Relaxed point defects in RbBa3Te3N3 (P2/m)

Each is one defect in a periodic cell, named by the atoms that it adds and removes. Nearby atoms may have rearranged, and its site needn't be the most stable one. Unless it was free, the lattice is the bulk crystal's, which may come from another functional.

K in place of one Ba atom (Ba14KN15Rb5Te15, charge -1), relaxed in r2SCAN:
50
Lattice="-5.0023 9.9322 0.2099 10.0047 4.9661 -0.4199 -3.8128 0 -14.1538" pbc="T T T"
Rb 3.691 7.449 -14.43
N 5.365 4.945 -13.731
N 0.374 4.958 -13.521
N 0.355 9.945 -13.516
N -4.632 4.989 -13.315
N -4.63 9.934 -13.306
Ba 5.461 4.988 -10.857
Te 2.911 7.45 -10.852
Te 2.927 12.41 -10.871
Te -2.095 2.486 -10.778
Te -2.074 7.464 -10.664
Ba 0.435 9.935 -10.658
Te -2.069 12.414 -10.662
Ba 0.409 4.937 -10.647
Ba -4.538 4.949 -10.44
Ba -4.594 9.959 -10.434
Te 5.556 4.931 -7.402
Te 5.564 9.965 -7.395
Ba 3.064 2.477 -7.294
Ba 3.132 7.448 -7.288
Ba 3.099 12.449 -7.289
Te 0.637 4.992 -7.191
Te 0.599 9.929 -7.19
K -1.905 2.482 -7.09
Ba -1.903 7.408 -7.083
Te -4.37 9.896 -6.979
Ba 5.784 4.987 -3.933
Ba 5.783 9.904 -3.936
Te 3.277 2.481 -3.733
Ba 0.737 4.939 -3.725
Te 3.265 7.442 -3.706
Ba 0.754 9.926 -3.704
Te 3.268 12.397 -3.716
Te -1.729 7.449 -3.503
Ba -4.268 9.945 -3.516
Te -1.72 2.475 -3.392
N 5.83 4.949 -1.07
N 5.815 9.943 -1.061
N 0.833 4.98 -0.855
N 0.829 9.935 -0.851
N -4.179 9.907 -0.642
Rb 2.497 2.478 -0.16
N 5.008 4.953 -0.219
N 4.992 9.945 -0.212
N 5.001 14.876 -0.214
Rb 2.51 7.443 -0.109
Rb 2.499 12.418 -0.111
N 0.007 4.984 -0.008
N 0.005 9.934 -0.001
Rb -2.496 7.449 0.103
